Relaxed surfaces of ZnMgTe2 (P-4m2)

Miller indices refer to the conventional cell with roughly a = 4.4 Å, c = 6.3 Å. A slab's termination, or an adsorbate's site, needn't be the most stable one. Unless it was free, the lattice is the bulk crystal's, which may come from another functional.

A (110) slab (5 Mg, 10 Te and 5 Zn atoms), relaxed in r2SCAN+rVV10:
20
Lattice="6.2353 0 0 0 6.3189 0 0 0 29.9083" pbc="T T F"
Te 4.327 4.73 6.896
Mg 5.903 3.558 8.657
Zn 3.575 5.928 8.926
Te 4.801 1.522 10.255
Te 1.54 4.855 10.267
Mg 3.109 3.132 11.79
Zn 0.058 0.026 11.885
Te 1.6 1.498 13.429
Te 4.68 4.829 13.362
Zn 3.171 0 14.954
Mg 6.224 3.159 14.954
Te 4.68 1.489 16.546
Te 1.6 4.821 16.479
Zn 0.058 6.293 18.023
Mg 3.109 3.187 18.119
Te 1.54 1.464 19.641
Te 4.801 4.797 19.653
Zn 3.575 0.391 20.982
Mg 5.903 2.761 21.251
Te 4.327 1.589 23.012
